Relaxed structures: amorphous Hf38Al37Y25 oxide

A learned potential made each cell by melting and quenching, and DFT then relaxed it at 0 K.

A cell of the glass, with its volume free (Al13Hf14O61Y9), relaxed in r2SCAN+rVV10:
97
Lattice="10.6474 0 0 0 10.6474 0 0 0 10.6474" pbc="T T T"
Hf 9.503 3.218 0.009
Al 3.537 4.105 0.062
O 2.813 5.649 0.071
O 7.484 2.678 0.382
O 2.766 2.603 0.526
O 4.932 7.642 0.565
O 5.114 4.319 0.944
O 0.319 4.168 1.028
O 5.52 10.086 0.973
Y 6.75 6.334 1.056
Al 3.141 7.1 1.117
O 0.197 9.404 1.056
Y 7.241 0.771 1.202
O 10.058 1.621 1.204
O 8.481 4.8 1.555
Y 10.378 6.177 1.64
O 8.551 7.469 1.725
O 3.25 8.82 1.868
Al 10.325 0.127 2.143
Al 5.03 8.837 2.144
O 8.657 10.043 2.092
Y 1.336 2.695 2.218
O 1.703 6.784 2.303
Al 4.615 4.63 2.63
O 1.369 0.426 2.724
O 4.195 6.369 2.706
O 7.534 1.914 3.013
O 6.316 7.87 2.958
O 2.993 4.101 3.114
Hf 8.14 3.844 3.333
O 6.247 4.894 3.344
O 10.144 3.218 3.538
Hf 8.306 8.518 3.451
Hf 2.53 9.609 3.568
O 4.559 9.881 3.669
Hf 2.465 6.019 4.013
O 10.11 7.999 4.118
O 9.956 0.514 4.189
O 7.195 10.026 4.426
Hf 5.854 6.512 4.64
O 8.998 5.173 4.667
Hf 8.136 1.106 4.805
O 2.582 7.999 4.845
O 0.816 5.47 5.013
O 2.393 0.285 5.08
Al 10.545 3.925 5.086
Al 5.603 9.762 5.077
Al 0.723 0.868 5.238
O 7.63 2.985 5.185
O 7.759 7.436 5.171
O 4.019 5.791 5.289
O 1.055 2.544 5.702
Hf 9.79 6.767 5.695
O 5.192 8.209 5.805
O 4.431 3.167 6.299
O 6.274 5.572 6.312
O 5.525 0.264 6.373
Al 3.5 8.017 6.461
Y 3.564 1.316 6.664
O 9.876 3.812 6.705
O 0.236 10.581 6.677
O 8.238 0.916 6.836
Y 7.742 4.055 7.013
O 0.59 7.58 7.051
Hf 4.305 4.849 7.258
Al 1.095 9.224 7.421
O 2.832 9.401 7.356
O 8.794 6.242 7.468
O 2.282 4.583 7.716
O 3.621 6.815 7.708
Y 6.829 7.372 7.784
Hf 0.795 3.244 7.85
O 8.232 9.237 7.977
Hf 6.544 0.25 8.162
Hf 9.503 0.257 8.215
O 6.665 2.354 8.241
O 2.192 1.787 8.303
O 5.858 5.243 8.671
O 5.656 9.054 8.656
Y 1.66 6.368 8.883
O 10.107 2.049 9.012
O 0.315 9.581 9.047
O 0.026 4.674 9.105
O 4.77 0.714 9.21
Al 9.194 5.873 9.172
O 4.206 3.336 9.267
O 8.205 4.381 9.398
Al 3.242 1.627 9.728
Hf 6.254 3.559 9.714
O 8.063 0.198 9.81
O 7.746 6.987 9.838
Hf 4.308 9.379 10.066
O 10.324 6.917 10.168
O 2.491 8.129 10.205
O 2.683 0.035 10.375
Y 8.989 8.733 10.47
Al 1.407 9.515 10.48

A cell of the glass, with its volume free (Al14Hf14O64Y10), relaxed in r2SCAN+rVV10:
102
Lattice="10.8 0 0 0 10.8 0 0 0 10.8" pbc="T T T"
Al 5.359 0.583 0.34
O 1.711 2.849 0.437
O 7.83 4.242 0.354
O 9.982 2.103 0.676
O 4.889 6.969 0.742
O 5.2 4.38 0.809
O 1.131 10.745 0.849
O 6.6 1.677 0.939
O 0.137 4.851 1.2
O 2.488 5.42 1.162
O 0.951 7.756 1.245
O 8.745 9.253 1.415
Y 8.565 0.683 1.537
Al 0.31 3.155 1.472
Al 4.161 5.57 1.465
Y 2.775 1.34 1.661
Y 6.886 6.117 1.726
Hf 4.413 8.652 1.695
O 9.125 6.341 1.757
O 4.611 10.757 1.811
Al 1.077 6.156 1.919
O 6.245 8.325 2.438
O 4.062 2.641 2.811
Y 0.673 9.28 2.809
O 10.218 0.254 3.018
O 3.069 8.088 3.018
O 4.966 5.72 3.12
O 0.654 3.024 3.18
O 7.446 0.048 3.332
Hf 7.919 8.903 3.354
Y 5.729 1.331 3.532
Al 9.489 6.437 3.509
O 2.093 0.26 3.616
O 0.653 6.255 3.627
O 7.688 6.704 3.794
O 9.767 8.219 3.797
O 6.641 3.476 3.9
Hf 4.463 4.037 4.167
O 9.496 4.801 4.261
O 2.692 4.948 4.257
Hf 0.355 1.348 4.351
Al 8.212 3.647 4.723
O 4.8 10.318 4.692
Hf 2.558 7.017 4.777
O 9.251 2.212 4.867
Al 3.036 10.148 4.863
Hf 0.727 4.439 4.978
O 1.738 8.868 5.085
Y 6.115 6.703 5.27
O 4.535 2.282 5.366
O 7.177 8.903 5.385
O 1.654 2.687 5.569
O 4.123 7.354 5.838
Al 6.17 10.327 5.84
O 6.891 1.217 5.949
O 10.567 0.414 5.981
O 5.035 4.727 6.109
O 2.657 0.176 6.349
Al 8.898 1.093 6.278
Al 3.039 1.863 6.303
O 1.682 5.931 6.346
O 7.665 3.838 6.422
O 10.433 4.329 6.692
O 7.541 6.85 6.877
Al 8.374 8.5 6.903
Hf 5.859 2.919 6.973
O 10.088 8.027 6.987
O 8.464 10.323 7.049
Y 0.803 9.688 7.106
O 5.727 10.194 7.503
Al 9.046 3.712 7.582
O 3.922 2.359 7.734
O 9.014 1.966 7.856
Y 3.633 5.626 7.856
Y 0.071 6.132 7.906
O 2.348 8.667 8.27
O 5.09 7.077 8.514
Hf 7.341 0.153 8.64
O 5.934 4.5 8.678
O 8.684 5.108 8.659
Hf 6.956 6.347 8.701
O 7.772 8.634 8.677
O 6.445 1.969 8.781
Y 4.422 9.088 8.797
O 1.61 1.281 8.921
Al 3.018 2.311 9.278
O 2.994 4.067 9.309
O 1.96 6.36 9.434
O 0.064 9.599 9.455
O 0.131 4.51 9.567
O 10.279 7.183 9.904
O 8.818 0.061 10.106
Hf 1.54 8.237 10.113
O 6.016 10.167 10.12
Hf 0.178 0.79 10.163
Hf 8.978 8.683 10.292
Hf 6.27 3.324 10.427
Al 1.733 4.665 10.373
O 4.114 1.637 10.511
O 7.728 6.893 10.508
Hf 9.427 5.407 10.684
O 3.308 9.012 10.786

A cell of the glass, with its volume free (Al13Hf14O61Y9), relaxed in r2SCAN+rVV10:
97
Lattice="10.538 0 0 0 10.538 0 0 0 10.538" pbc="T T T"
O 2.795 5.805 0.03
O 8.853 0.289 0.079
Hf 2.158 7.748 0.107
O 3.887 1.299 0.165
O 6.025 6.355 0.315
Al 10.51 10.131 0.438
Y 9.284 2.379 0.571
Hf 5.655 2.531 0.578
O 1.205 3.426 0.58
O 7.358 3.549 0.552
Hf 1.941 1.532 0.697
O 2.008 9.879 0.841
Y 8.083 5.564 0.973
Hf 4.291 5.505 1.369
Y 4.331 9.686 1.405
O 0.205 1.109 1.689
O 0.971 7.097 1.71
O 3.534 7.544 1.799
O 9.774 9.434 1.962
O 5.546 1.011 2.284
O 9.258 3.912 2.26
O 5.08 3.727 2.39
Al 10.118 7.847 2.418
O 8.272 1.312 2.594
O 2.437 2.047 2.65
O 8.754 6.777 2.652
Y 0.99 3.802 2.804
O 2.763 5.189 2.8
O 5.902 8.967 2.804
O 5.63 6.202 2.921
Al 9.929 0.359 3.111
Al 8.661 2.82 3.545
Hf 2.191 6.986 3.504
Hf 6.971 10.513 3.487
Y 4.229 1.941 3.778
Al 5.292 7.666 3.903
O 10.202 2.119 4.045
O 0.235 7.713 4.075
O 0.776 10.367 4.15
Hf 5.874 4.656 4.234
Al 9.134 6.337 4.345
O 10.328 5.06 4.376
O 3.631 8.032 4.376
O 8.742 10.129 4.41
O 7.179 3.023 4.46
Al 1.072 1.462 4.937
O 7.628 5.516 4.984
O 5.981 0.597 5.166
O 6.281 8.474 5.237
O 1.608 3.275 5.32
O 4.593 3.488 5.256
O 2.116 6.005 5.351
O 2.831 1.11 5.471
O 5.211 6.187 5.452
O 8.767 7.608 5.531
Hf 10.173 9.119 5.555
Al 0.848 4.853 5.734
Al 5.625 9.748 6.222
Hf 6.977 6.889 6.327
O 1.541 8.68 6.337
O 0.495 0.62 6.46
Al 2.401 10.232 6.495
Y 3.372 7.096 6.7
O 4.006 9.459 6.699
Y 6.936 2.277 6.75
Hf 3.224 2.974 6.763
O 9.05 3.119 6.783
O 0.165 5.213 7.303
O 4.649 1.799 7.464
O 3.581 4.729 7.738
O 9.894 8.71 7.65
O 8.435 0.852 7.761
O 6.704 4.256 7.827
O 6.283 9.442 7.838
O 8.142 6.621 7.92
Hf 10.305 1.786 7.963
O 1.636 2.804 8.02
Hf 8.864 4.696 8.02
O 5.387 6.655 8.042
Al 1.06 8.776 8.185
O 2.185 10.189 8.293
Al 5.172 4.88 8.566
O 1.901 7.235 8.588
Y 4.306 0.099 8.845
Al 9.296 7.611 9.01
O 9.748 3.399 9.243
Y 1.391 4.734 9.23
Hf 7.536 10.431 9.304
O 6.38 1.548 9.495
Hf 5.929 7.864 9.603
O 0.467 1.023 9.76
O 9.569 5.968 9.834
O 7.912 8.366 9.805
O 3.974 8.489 9.906
O 0.238 8.608 9.94
O 4.803 4.129 10.191
O 5.904 9.778 10.458

A cell of the glass, with its volume free (Al15Hf14O64Y9), relaxed in r2SCAN+rVV10:
102
Lattice="10.6668 0 0 0 10.6668 0 0 0 10.6668" pbc="T T T"
O 8.328 7.9 0.142
Hf 6.336 0.806 0.432
O 1.568 2.59 0.963
Hf 3.631 2.666 1.037
O 3.848 4.909 1.066
O 9.381 1.073 1.232
O 7.972 5.528 1.28
O 0.142 6.765 1.324
Y 9.213 9.464 1.365
O 9.93 3.833 1.519
Hf 7.737 3.534 1.611
O 0.89 9.768 1.62
Al 10.656 2.211 1.66
Hf 4.499 9.258 1.695
O 5.856 2.428 1.848
O 3.179 7.759 1.786
O 3.299 0.378 1.922
Al 4.244 6.309 2.011
O 5.714 7.323 1.964
O 6.299 10.423 2.133
Al 10.324 5.383 2.299
Al 1.72 0.179 2.791
Hf 7.386 6.709 2.938
O 3.581 3.234 3.028
O 6.526 4.553 3.02
O 0.562 1.53 3.209
O 8.239 8.534 3.195
O 8.361 2.718 3.348
O 1.115 5.287 3.388
Al 5.344 3.17 3.474
Y 1.873 7.499 3.539
O 9.182 5.79 3.64
O 3.674 5.955 3.695
Al 5.796 0.151 3.771
Al 2.644 4.494 3.772
O 4.644 9.468 3.758
O 1.785 9.812 4.26
O 5.185 1.625 4.445
Hf 9.65 1.906 4.707
O 10.61 7.79 4.677
O 6.844 6.637 4.813
Al 8.301 9.236 4.805
O 9.651 10.422 4.83
O 6.995 10.428 4.972
O 5.347 3.957 5.112
Y 7.639 4.411 5.133
O 10.053 4.001 5.209
Al 10.197 6.084 5.199
Al 0.375 9.399 5.28
O 2.684 3.957 5.472
O 2.65 7.652 5.706
Y 3.818 9.49 5.765
O 8.074 2.262 6.026
Y 4.472 5.88 6.049
O 0.382 1.796 6.105
Hf 4.255 2.666 6.259
O 3.412 0.867 6.527
Hf 0.922 3.758 6.538
O 0.85 5.928 6.482
O 8.898 6.099 6.474
O 8.165 8.662 6.457
Al 7.157 7.081 6.619
O 5.381 7.827 6.572
Hf 7.19 0.574 6.868
O 6.559 5.341 6.961
O 0.656 9.309 7.011
O 5.802 1.937 7.436
Hf 1.76 7.61 7.632
O 4.375 4.132 7.722
O 3.295 9.145 7.928
O 5.861 10.093 7.902
Y 0.553 0.716 8.017
O 1.867 2.637 7.958
O 8.77 0.493 8.108
Al 9.596 5.677 8.074
O 3.501 6.594 8.08
O 10.555 4.236 8.212
Y 6.734 3.71 8.462
O 7.032 7.512 8.489
Hf 5.024 8.273 8.577
Y 3.962 0.58 8.691
O 10.431 7.078 8.789
Y 8.764 8.895 8.751
O 8.282 5.231 9.147
O 2.07 0.354 9.65
O 10.397 2.04 9.645
Hf 3.937 5.202 9.584
Hf 1.173 3.434 9.692
O 3.178 3.356 9.893
O 1.711 5.435 9.902
O 1.738 8.194 9.865
O 10.289 9.994 9.933
Al 9.017 1.061 10.063
O 5.883 4.634 10.116
O 5.032 6.975 10.129
O 4.813 1.706 10.313
Hf 7.083 6.401 10.278
O 7.817 10.383 10.344
O 7.641 2.353 10.413
Al 0.746 6.832 10.355
Al 1.279 9.761 10.53
O 5.01 9.76 10.455

A cell of the glass, with its volume free (Al13Hf14O61Y9), relaxed in r2SCAN+rVV10:
97
Lattice="10.6444 0 0 0 10.6444 0 0 0 10.6444" pbc="T T T"
O 3.02 6.904 0.179
O 2.489 1.303 0.343
Al 4.382 8.378 0.365
Y 1.153 8.41 0.635
O 7.797 3.768 0.682
Y 9.34 0.73 0.921
Y 1.237 3.11 1.198
O 5.246 7.044 1.166
Hf 4.123 5.367 1.29
O 7.324 8.855 1.312
Al 3.224 10.602 1.33
Hf 6.125 2.885 1.533
O 4.833 9.793 1.461
O 7.274 1.111 1.734
O 3.963 3.211 1.748
O 0.239 4.957 1.699
Al 6.428 10.222 2
Hf 9.056 4.353 2.231
O 2.149 9.52 2.231
O 9.933 2.377 2.331
O 0.223 7.795 2.475
O 5.837 4.972 2.586
Y 6.604 7.303 2.833
O 9.484 10.233 2.909
O 3.559 0.771 2.996
O 8.377 6.096 3.004
O 3.249 5.852 3.057
O 1.715 3.04 3.258
O 7.825 3.282 3.444
Y 1.027 6.033 3.519
O 5.584 2.604 3.628
Al 10.362 8.919 3.705
O 6.641 10.251 3.744
Hf 3.568 2.512 3.791
Y 8.286 1.142 3.954
Al 6.402 4.123 4.042
O 4.851 8.049 4.156
O 9.926 4.635 4.33
Y 2.977 9.642 4.268
Al 3.837 6.639 4.579
Hf 0.431 3.008 4.804
O 7.598 7.961 4.785
O 10.371 7.431 4.974
O 2.374 7.51 5.012
O 0.697 9.681 5.004
Hf 8.716 6.297 5.091
O 1.779 4.66 5.16
O 6.935 5.186 5.29
O 9.969 1.376 5.367
O 1.994 1.495 5.483
Hf 6.235 9.404 5.544
O 4.116 2.977 5.771
O 4.563 5.678 5.829
O 4.462 10.455 5.751
Al 0.702 0.392 6.211
Al 6.224 6.277 6.64
Hf 1.128 8.079 6.584
O 7.08 0.174 6.759
O 0.272 3.393 6.838
Al 1.349 4.747 6.802
Hf 3.584 1.339 6.93
O 5.674 7.968 6.864
Al 4.392 4.307 7.044
O 8.089 6.521 7.047
O 2.159 9.93 6.964
O 0.473 6.139 7.412
O 10.188 8.624 7.67
O 2.777 4.691 7.818
O 0.044 0.601 7.928
O 5.761 5.183 7.958
O 2.53 7.487 8.043
O 4.715 2.794 8.103
Y 4.098 8.958 8.107
O 4.721 0.342 8.334
O 7.389 2.873 8.309
Y 9.576 2.65 8.357
Hf 6.575 1.093 8.542
O 2.403 1.776 8.554
Hf 9.341 6.789 8.673
Al 9.634 9.93 8.788
O 9.132 4.726 8.957
Hf 2.032 6.007 9.282
O 8.391 0.575 9.369
Hf 7.093 4.607 9.436
Al 1.207 0.89 9.528
O 8.615 8.622 9.482
O 5.58 8.544 9.691
Hf 3.848 2.648 9.929
O 7.602 6.466 9.992
O 0.339 6.775 9.96
O 0.047 2.129 10.218
O 0.194 10.148 10.227
Al 7.161 8.14 10.331
O 3.053 9.441 10.383
O 5.561 1.709 10.519
O 2.642 4.336 10.488
O 5.341 4.26 10.572

A cell of the glass, with its volume free (Al14Hf14O64Y10), relaxed in r2SCAN+rVV10:
102
Lattice="10.628 0 0 0 10.628 0 0 0 10.628" pbc="T T T"
O 9.548 1.587 0.147
Al 1.255 10.157 0.118
O 0.427 4.225 0.246
O 2.475 8.932 0.176
O 5.229 10.598 0.25
O 5.049 2.596 0.577
Y 9.21 7.84 0.596
O 5.03 6.201 0.671
O 1.902 0.96 0.794
O 7.947 9.856 0.756
O 2.477 6.081 0.984
O 10.532 9.597 1.131
Hf 4.18 4.329 1.227
Hf 3.833 7.915 1.171
O 8.569 5.767 1.325
Al 6.803 6.245 1.27
Al 9.294 0.345 1.404
Y 0.767 2.615 1.622
Y 7.137 2.77 1.72
Y 3.722 0.752 1.941
O 2.81 3.109 2.047
O 0.089 7.122 2.1
O 6.219 4.704 2.178
O 6.969 7.639 2.405
O 4.658 9.286 2.365
Al 1.673 6.429 2.592
O 8.22 1.061 2.717
O 9.391 3.379 2.684
Y 6.788 9.939 2.675
O 10.554 0.759 2.758
O 5.64 1.235 2.898
Hf 9.631 5.371 2.931
O 3.043 7.428 2.968
O 1.087 4.86 3.162
Hf 0.375 9.166 3.234
O 4.014 4.914 3.283
O 2.273 9.969 3.582
O 9.021 8.865 3.742
Al 9.571 1.912 3.784
O 3.28 1.735 4.079
Hf 2.653 3.706 4.148
O 8.068 5.792 4.097
Al 7.341 7.591 4.243
O 6.836 3.055 4.263
Hf 5.863 4.896 4.316
O 0.882 7.399 4.322
O 0.811 2.476 4.43
Y 4.199 8.523 4.522
O 5.702 6.822 4.699
Hf 5.223 1.747 4.782
O 6.525 9.214 4.763
Hf 1.873 0.594 5.14
O 0.144 10.098 5.089
O 9.21 2.459 5.438
O 4.471 3.62 5.438
O 4.589 10.576 5.527
Al 9.4 9.006 5.647
O 2.067 4.786 5.817
O 10.115 5.22 5.811
O 8.324 7.558 5.779
Al 7.62 2.949 6.042
Hf 1.342 6.703 6.044
Al 8.465 5.829 6.076
O 7.059 4.71 6.168
O 2.953 7.837 6.228
O 6.607 1.477 6.252
Hf 0.266 3.387 6.371
O 2.067 2.31 6.569
O 8.481 10.146 6.63
Hf 6.382 10.128 6.707
O 0.017 7.998 6.916
O 2.164 10.471 6.932
Y 3.401 3.768 7.602
O 8.192 3.218 7.773
O 6.527 8.402 7.889
O -0.001 1.968 7.957
O 8.58 6.203 7.972
Al 1.644 1.133 8.065
O 5.394 2.973 8.232
O 0.893 4.459 8.173
O 4.792 10.274 8.244
Al 9.773 7.511 8.33
Y 3.006 8.889 8.278
Y 9.225 0.265 8.538
Al 6.766 3.975 8.608
O 5.872 5.6 8.58
O 2.876 6.59 8.565
Al 7.071 6.894 8.565
O 7.024 0.429 8.848
O 3.058 1.831 8.906
O 8.935 8.803 9.145
O 0.907 10.395 9.073
Hf 4.953 1.387 9.379
Y 9.551 3.449 9.511
Al 4.441 6.227 9.477
O 0.1 6.941 9.68
O 3.563 4.596 9.828
Hf 1.524 5.539 9.82
O 4.677 8.038 9.762
Hf 6.429 9.353 9.811
O 7.466 3.78 10.234
O 7.177 7.284 10.323
